Relaxed structures from a DFT study of interstitial Cu at the 90° Shockley partial in Si (Fd-3m)

They can include metastable forms and reference structures, such as a clean host or a free molecule. Learned potentials proposed many of the starting structures, and made any amorphous part.

The defect in the dipole's cell (CuSi576, net moment 1 μB), relaxed in r2SCAN:
577
Lattice="18.8602 -18.9094 0.0129 21.0645 18.9094 -0.0214 0 0 15.3992" pbc="T T T"
Si 19.641 -16.153 0.018
Si 21.83 -15.352 0.019
Si 15.072 -12.996 0.014
Si 21.738 -12.995 0.013
Si 17.293 -12.206 0.016
Si 23.924 -12.166 0.012
Si 10.553 -9.86 0.016
Si 17.259 -9.843 0.012
Si 23.897 -9.825 0.008
Si 19.483 -9.061 0.011
Si 19.511 -6.704 0.011
Si 26.122 -6.705 0
Si 8.262 -5.883 0.009
Si 15.071 -5.899 0.005
Si 21.736 -5.918 0.008
Si 28.336 -5.942 0.023
Si 21.833 -3.564 0.008
Si 28.373 -3.595 0.034
Si 15.17 -3.535 0.004
Si 3.68 -2.76 0.019
Si 17.442 -2.761 0.004
Si 24.064 -2.789 0.001
Si 17.745 -0.414 0.013
Si 1.082 0.394 0.029
Si 19.981 0.395 -0.006
Si 20.269 2.743 0.006
Si 34.016 2.714 0.011
Si 7.343 2.787 0.001
Si 13.751 2.889 0.016
Si 29.339 3.437 0.046
Si 22.518 3.542 0.005
Si 36.227 3.55 0.003
Si 15.961 3.598 0.007
Si 29.371 5.839 0.022
Si 16.021 5.934 0.009
Si 22.626 5.9 0.004
Si 18.232 6.705 0.003
Si 24.867 6.682 0.007
Si 31.615 6.651 -0.001
Si 24.898 9.048 0.003
Si 11.644 9.057 -0.01
Si 18.252 9.051 0.005
Si 13.85 9.817 0.025
Si 20.459 9.845 -0.002
Si 27.132 9.83 0.013
Si 20.424 12.2 -0.004
Si 27.107 12.205 0.001
Si 16.021 12.931 -0.011
Si 22.632 12.992 -0.005
Si 22.536 15.351 -0.008
Si 18.104 16.129 -0.011
Si 3.348 -0.401 0.08
Si 7.632 0.425 0.071
Si 13.826 12.15 0.056
Si 30.595 -2.88 0.152
Si 13.355 0.607 0.262
Si 31.168 -0.649 0.685
Si 11.141 0.613 1.254
Si 33.386 -0.599 1.673
Si 11.723 -3.427 1.805
Si 10.583 2.864 1.759
Si 16.324 -16.147 1.941
Si 18.526 -15.348 1.943
Si 18.423 -12.992 1.938
Si 25.025 -12.963 1.922
Si 13.9 -12.253 1.938
Si 20.63 -12.203 1.937
Si 13.894 -9.862 1.929
Si 20.595 -9.848 1.933
Si 27.186 -9.824 1.907
Si 16.133 -9.065 1.939
Si 29.405 -9.101 1.926
Si 9.434 -9.039 1.942
Si 22.803 -9.05 1.934
Si 29.398 -6.781 1.935
Si 16.166 -6.69 1.941
Si 22.827 -6.701 1.932
Si 9.438 -6.636 1.93
Si 18.411 -5.913 1.937
Si 25.042 -5.921 1.927
Si 11.689 -5.825 1.869
Si 25.126 -3.571 1.931
Si 4.835 -3.536 1.948
Si 18.516 -3.55 1.94
Si 33.745 -2.901 1.926
Si 20.764 -2.757 1.93
Si 14.059 -2.705 1.908
Si 21.046 -0.404 1.913
Si 27.59 -0.433 1.9
Si 23.31 0.388 1.873
Si 37.709 0.402 1.914
Si 16.976 2.749 1.936
Si 23.626 2.735 1.918
Si 4.077 2.758 1.933
Si 32.739 3.391 1.931
Si 19.202 3.541 1.933
Si 25.914 3.501 1.921
Si 6.229 3.604 1.905
Si 12.718 3.725 1.921
Si 32.725 5.807 1.92
Si 19.305 5.896 1.929
Si 25.994 5.875 1.922
Si 12.739 6.032 1.93
Si 14.955 6.732 1.934
Si 21.528 6.694 1.928
Si 8.344 6.763 1.862
Si 28.271 9.031 1.937
Si 14.957 9.06 1.945
Si 21.56 9.054 1.926
Si 17.156 9.841 1.929
Si 23.784 9.845 1.926
Si 17.119 12.184 1.928
Si 23.758 12.21 1.923
Si 19.31 12.984 1.922
Si 25.981 13.007 1.926
Si 19.211 15.334 1.915
Si 21.396 16.14 1.915
Si 21.081 18.499 1.925
Si 31.593 -6.02 2.02
Si 27.339 -2.794 1.956
Si 7.059 -2.708 1.956
Si 14.536 -0.378 2.009
Si 4.48 0.411 2
Si 16.755 0.395 1.961
Si 30.395 2.646 2.029
Si 28.254 6.633 1.96
Si 31.57 -3.695 2.095
Si 6.793 -0.342 2.107
Si 29.812 0.338 2.329
Si 11.24 -0.345 3.462
Si 34.263 0.346 3.696
Si 9.472 3.679 3.694
Si 26.088 -9.076 3.839
Si 12.778 -9.032 3.846
Si 12.794 -6.633 3.824
Si 24.067 -2.764 3.849
Si 10.662 -2.65 3.753
Si 24.295 -0.412 3.825
Si 36.573 -0.42 3.786
Si 1.102 0.402 3.846
Si 26.504 0.387 3.796
Si 33.989 2.71 3.831
Si 13.692 2.778 3.827
Si 22.53 3.537 3.845
Si 36.214 3.533 3.836
Si 22.636 5.901 3.847
Si 9.452 6.003 3.764
Si 24.88 6.686 3.845
Si 24.914 9.061 3.845
Si 20.415 12.19 3.847
Si 27.149 12.253 3.846
Si 22.622 12.983 3.846
Si 22.519 15.339 3.84
Si 18.106 16.142 3.837
Si 19.648 -16.149 3.869
Si 21.834 -15.346 3.87
Si 15.066 -13.011 3.858
Si 21.735 -12.996 3.862
Si 17.29 -12.216 3.861
Si 23.927 -12.199 3.857
Si 10.55 -9.869 3.862
Si 17.262 -9.852 3.859
Si 23.888 -9.857 3.855
Si 19.486 -9.065 3.858
Si 19.518 -6.706 3.856
Si 26.088 -6.749 3.851
Si 28.302 -6.043 3.853
Si 15.054 -5.874 3.863
Si 21.74 -5.91 3.855
Si 8.325 -5.803 3.864
Si 28.32 -3.735 3.863
Si 21.842 -3.556 3.852
Si 34.814 -3.615 3.881
Si 15.128 -3.498 3.869
Si 8.313 -3.389 3.854
Si 3.655 -2.769 3.864
Si 17.42 -2.749 3.867
Si 3.335 -0.409 3.87
Si 17.728 -0.402 3.922
Si 13.437 0.421 3.9
Si 19.998 0.391 3.873
Si 20.281 2.743 3.854
Si 26.992 2.709 3.878
Si 7.298 2.889 3.856
Si 15.91 3.547 3.857
Si 29.363 5.824 3.912
Si 15.999 5.899 3.858
Si 31.611 6.638 3.854
Si 18.215 6.682 3.852
Si 11.645 6.768 3.852
Si 18.241 9.032 3.85
Si 11.639 9.088 3.859
Si 13.858 9.809 3.877
Si 20.449 9.834 3.851
Si 27.153 9.861 3.854
Si 13.841 12.132 3.91
Si 16.019 12.951 3.861
Si 30.455 -2.877 4.026
Si 29.329 3.425 3.976
Si 7.706 0.599 4.123
Si 29.898 -0.63 4.543
Si 9.911 0.603 5.123
Si 27.69 -0.618 5.529
Si 10.45 2.847 5.627
Si 11.713 -3.436 5.739
Si 33.414 -0.436 5.718
Si 37.698 0.394 5.709
Si 8.358 6.743 5.714
Si 21.103 18.506 5.744
Si 16.301 -16.157 5.787
Si 18.509 -15.359 5.792
Si 18.413 -13.001 5.79
Si 25.024 -12.949 5.796
Si 13.941 -12.208 5.783
Si 20.622 -12.212 5.788
Si 20.586 -9.857 5.786
Si 13.915 -9.833 5.77
Si 27.194 -9.834 5.76
Si 16.149 -9.052 5.781
Si 22.793 -9.065 5.78
Si 29.399 -9.069 5.793
Si 9.432 -9.046 5.788
Si 16.179 -6.686 5.778
Si 22.812 -6.719 5.782
Si 29.393 -6.746 5.801
Si 9.437 -6.646 5.785
Si 31.599 -6.009 5.841
Si 18.422 -5.912 5.781
Si 25.022 -5.948 5.776
Si 11.683 -5.833 5.763
Si 4.819 -3.553 5.78
Si 18.53 -3.554 5.779
Si 25.08 -3.613 5.779
Si 27.288 -2.9 5.769
Si 20.777 -2.757 5.779
Si 33.699 -2.799 5.784
Si 7.029 -2.711 5.77
Si 14.021 -2.699 5.818
Si 21.066 -0.409 5.79
Si 4.318 0.405 5.822
Si 16.596 0.401 5.846
Si 23.302 0.402 5.771
Si 16.963 2.743 5.784
Si 23.608 2.75 5.779
Si 4.081 2.769 5.782
Si 19.199 3.533 5.776
Si 25.877 3.532 5.781
Si 32.858 3.51 5.787
Si 6.238 3.626 5.8
Si 12.664 3.578 5.754
Si 12.707 5.923 5.762
Si 19.303 5.892 5.776
Si 25.978 5.897 5.779
Si 32.785 5.883 5.775
Si 14.921 6.687 5.783
Si 21.53 6.684 5.773
Si 28.233 6.667 5.806
Si 14.94 9.027 5.797
Si 21.56 9.045 5.773
Si 28.263 9.051 5.785
Si 17.147 9.811 5.775
Si 23.784 9.833 5.772
Si 17.122 12.153 5.772
Si 23.752 12.198 5.768
Si 19.306 12.983 5.77
Si 25.973 12.992 5.769
Si 19.214 15.34 5.765
Si 21.402 16.143 5.766
Si 31.575 -3.686 5.895
Si 6.528 -0.377 5.883
Si 14.273 -0.338 5.946
Si 30.636 2.679 5.886
Si 31.232 0.371 6.168
Si 9.817 -0.376 7.309
Si 26.764 0.337 7.539
Si 10.411 -2.683 7.596
Si 24.448 -0.414 7.638
Si 34.515 0.369 7.607
Si 9.468 3.671 7.587
Si 9.444 5.993 7.64
Si 19.642 -16.153 7.718
Si 21.83 -15.351 7.719
Si 15.072 -12.998 7.714
Si 21.739 -12.995 7.713
Si 17.293 -12.205 7.716
Si 23.924 -12.166 7.712
Si 10.552 -9.863 7.716
Si 17.261 -9.841 7.712
Si 23.897 -9.824 7.708
Si 12.786 -9.053 7.697
Si 19.486 -9.057 7.711
Si 26.105 -9.043 7.685
Si 12.816 -6.668 7.674
Si 19.516 -6.697 7.711
Si 26.123 -6.703 7.7
Si 8.262 -5.884 7.709
Si 15.071 -5.899 7.705
Si 21.743 -5.907 7.708
Si 28.335 -5.935 7.722
Si 28.377 -3.588 7.73
Si 34.808 -3.639 7.682
Si 8.187 -3.511 7.698
Si 15.17 -3.534 7.704
Si 21.847 -3.549 7.709
Si 3.679 -2.76 7.719
Si 17.443 -2.761 7.705
Si 24.08 -2.755 7.7
Si 17.748 -0.412 7.714
Si 36.723 -0.415 7.664
Si 1.08 0.394 7.731
Si 19.986 0.393 7.697
Si 20.27 2.742 7.706
Si 27.027 2.696 7.666
Si 34.017 2.705 7.713
Si 7.343 2.787 7.701
Si 13.751 2.89 7.716
Si 29.332 3.439 7.74
Si 22.518 3.54 7.705
Si 36.226 3.548 7.704
Si 15.962 3.598 7.707
Si 29.365 5.834 7.718
Si 16.022 5.934 7.708
Si 22.625 5.899 7.703
Si 31.611 6.646 7.698
Si 11.649 6.735 7.681
Si 18.232 6.704 7.702
Si 24.867 6.68 7.706
Si 24.897 9.046 7.703
Si 11.644 9.057 7.689
Si 18.252 9.051 7.704
Si 13.851 9.815 7.722
Si 20.459 9.844 7.698
Si 27.132 9.829 7.712
Si 20.423 12.2 7.696
Si 27.106 12.204 7.7
Si 16.02 12.935 7.687
Si 22.631 12.992 7.694
Si 22.535 15.351 7.692
Si 18.103 16.13 7.688
Si 3.347 -0.401 7.781
Si 7.632 0.425 7.771
Si 13.828 12.147 7.752
Si 30.591 -2.861 7.851
Si 13.355 0.608 7.962
Si 31.138 -0.617 8.345
Si 11.141 0.612 8.954
Si 33.333 -0.611 9.363
Si 11.723 -3.426 9.505
Si 10.583 2.863 9.459
Si 16.324 -16.149 9.641
Si 18.525 -15.348 9.643
Si 18.423 -12.992 9.638
Si 25.025 -12.964 9.622
Si 13.898 -12.255 9.637
Si 20.631 -12.202 9.636
Si 13.894 -9.863 9.629
Si 20.596 -9.846 9.633
Si 27.186 -9.825 9.605
Si 16.133 -9.065 9.639
Si 29.404 -9.102 9.625
Si 9.434 -9.039 9.642
Si 22.804 -9.046 9.634
Si 29.398 -6.782 9.63
Si 16.166 -6.69 9.641
Si 22.83 -6.696 9.632
Si 9.438 -6.636 9.629
Si 18.412 -5.912 9.637
Si 25.045 -5.913 9.624
Si 11.689 -5.825 9.568
Si 25.134 -3.56 9.626
Si 4.834 -3.537 9.648
Si 18.518 -3.549 9.641
Si 33.747 -2.901 9.624
Si 20.767 -2.756 9.631
Si 14.059 -2.705 9.608
Si 21.055 -0.407 9.616
Si 27.602 -0.424 9.584
Si 23.326 0.388 9.567
Si 37.702 0.399 9.618
Si 16.976 2.75 9.637
Si 23.629 2.737 9.619
Si 4.077 2.757 9.633
Si 32.734 3.389 9.628
Si 19.203 3.54 9.634
Si 25.917 3.495 9.614
Si 6.229 3.604 9.604
Si 12.718 3.725 9.621
Si 32.723 5.804 9.619
Si 19.305 5.896 9.629
Si 25.995 5.871 9.62
Si 12.739 6.032 9.63
Si 14.955 6.732 9.634
Si 21.529 6.692 9.628
Si 8.344 6.762 9.561
Si 28.27 9.032 9.636
Si 14.957 9.059 9.644
Si 21.56 9.053 9.626
Si 17.156 9.841 9.628
Si 23.784 9.845 9.625
Si 17.118 12.185 9.626
Si 23.757 12.209 9.623
Si 19.31 12.984 9.622
Si 25.981 13.007 9.625
Si 19.21 15.335 9.614
Si 21.395 16.14 9.616
Si 21.077 18.498 9.628
Si 31.594 -6.027 9.713
Si 27.35 -2.783 9.657
Si 7.059 -2.708 9.656
Si 14.536 -0.378 9.709
Si 4.479 0.411 9.7
Si 16.755 0.396 9.661
Si 30.386 2.655 9.722
Si 28.254 6.634 9.657
Si 31.579 -3.706 9.773
Si 6.793 -0.342 9.806
Si 29.801 0.351 9.979
Si 11.239 -0.345 11.162
Si 34.235 0.333 11.384
Si 9.472 3.679 11.394
Si 26.088 -9.076 11.537
Si 12.778 -9.03 11.546
Si 26.089 -6.748 11.547
Si 12.794 -6.632 11.524
Si 24.07 -2.763 11.547
Si 10.662 -2.65 11.453
Si 24.305 -0.411 11.528
Si 36.556 -0.422 11.489
Si 1.102 0.401 11.546
Si 26.513 0.398 11.48
Si 33.984 2.702 11.527
Si 13.692 2.778 11.527
Si 22.532 3.536 11.546
Si 36.209 3.529 11.535
Si 22.637 5.9 11.548
Si 9.452 6.003 11.463
Si 24.881 6.685 11.543
Si 18.241 9.033 11.55
Si 24.915 9.06 11.545
Si 20.415 12.19 11.547
Si 27.149 12.252 11.546
Si 22.621 12.982 11.545
Si 22.519 15.339 11.54
Si 18.106 16.142 11.538
Si 19.648 -16.149 11.568
Si 21.834 -15.346 11.569
Si 15.064 -13.014 11.557
Si 21.735 -12.996 11.561
Si 17.288 -12.218 11.56
Si 23.927 -12.199 11.556
Si 10.551 -9.867 11.562
Si 17.261 -9.853 11.558
Si 23.889 -9.856 11.554
Si 19.486 -9.066 11.557
Si 19.518 -6.707 11.556
Si 28.303 -6.046 11.551
Si 15.055 -5.873 11.563
Si 21.741 -5.91 11.555
Si 8.325 -5.804 11.563
Si 28.327 -3.738 11.559
Si 21.844 -3.556 11.552
Si 34.816 -3.619 11.575
Si 15.129 -3.497 11.569
Si 8.313 -3.389 11.553
Si 3.655 -2.769 11.564
Si 17.421 -2.748 11.566
Si 3.334 -0.409 11.57
Si 17.73 -0.401 11.622
Si 13.437 0.421 11.6
Si 20.001 0.391 11.572
Si 20.283 2.742 11.556
Si 26.993 2.717 11.578
Si 7.298 2.889 11.556
Si 15.91 3.548 11.557
Si 29.363 5.833 11.611
Si 15.999 5.9 11.558
Si 31.612 6.641 11.552
Si 18.214 6.682 11.552
Si 11.645 6.768 11.551
Si 11.639 9.088 11.557
Si 13.858 9.808 11.576
Si 20.449 9.834 11.551
Si 27.154 9.86 11.554
Si 13.841 12.13 11.606
Si 16.019 12.948 11.56
Si 30.472 -2.897 11.706
Si 29.325 3.437 11.668
Si 7.706 0.599 11.823
Si 29.934 -0.64 12.156
Si 9.911 0.604 12.823
Si 27.72 -0.633 13.188
Si 10.45 2.847 13.327
Si 11.713 -3.436 13.438
Si 33.413 -0.451 13.428
Si 37.694 0.393 13.403
Si 8.358 6.743 13.413
Si 21.101 18.506 13.442
Si 16.299 -16.157 13.485
Si 18.508 -15.36 13.491
Si 18.413 -13.001 13.489
Si 25.024 -12.949 13.495
Si 13.941 -12.207 13.482
Si 20.622 -12.213 13.487
Si 20.585 -9.857 13.485
Si 13.915 -9.832 13.469
Si 27.193 -9.834 13.458
Si 16.149 -9.052 13.48
Si 22.794 -9.066 13.479
Si 29.399 -9.071 13.493
Si 9.433 -9.045 13.489
Si 16.179 -6.686 13.477
Si 22.812 -6.72 13.481
Si 29.393 -6.748 13.5
Si 9.437 -6.645 13.485
Si 25.024 -5.951 13.473
Si 31.6 -6.013 13.541
Si 18.421 -5.912 13.48
Si 11.683 -5.832 13.462
Si 4.82 -3.553 13.479
Si 18.529 -3.555 13.478
Si 25.081 -3.616 13.474
Si 27.294 -2.909 13.47
Si 20.776 -2.758 13.478
Si 33.705 -2.81 13.484
Si 7.029 -2.711 13.47
Si 14.021 -2.699 13.518
Si 21.066 -0.41 13.492
Si 4.319 0.405 13.521
Si 16.596 0.402 13.545
Si 23.299 0.401 13.466
Si 16.964 2.744 13.484
Si 23.61 2.748 13.482
Si 4.081 2.769 13.482
Si 19.199 3.534 13.476
Si 25.876 3.54 13.48
Si 32.86 3.515 13.482
Si 6.238 3.626 13.499
Si 12.664 3.578 13.454
Si 12.707 5.924 13.461
Si 19.303 5.893 13.476
Si 25.981 5.902 13.48
Si 32.785 5.888 13.473
Si 14.92 6.688 13.484
Si 21.53 6.685 13.473
Si 28.235 6.669 13.508
Si 14.939 9.028 13.498
Si 21.56 9.045 13.473
Si 28.263 9.052 13.486
Si 17.147 9.81 13.476
Si 23.784 9.833 13.472
Si 17.122 12.152 13.471
Si 23.753 12.198 13.467
Si 19.306 12.982 13.47
Si 25.974 12.992 13.469
Si 19.214 15.34 13.464
Si 21.402 16.143 13.466
Si 31.578 -3.691 13.589
Si 6.528 -0.377 13.583
Si 14.273 -0.338 13.646
Si 30.63 2.695 13.576
Si 31.206 0.38 13.832
Si 9.817 -0.375 15.009
Cu 29.068 0.039 15.096
Si 10.412 -2.683 15.296
Si 24.4 -0.458 15.342
Si 26.705 0.367 15.259
Si 34.52 0.382 15.296
Si 9.468 3.671 15.286
Si 9.444 5.994 15.34
Si 12.787 -9.051 15.396
Si 26.105 -9.044 15.384
Si 12.817 -6.667 15.374
Si 34.809 -3.642 15.385
Si 8.188 -3.51 15.397
Si 36.726 -0.416 15.362
Si 27.029 2.721 15.37
Si 11.649 6.735 15.381
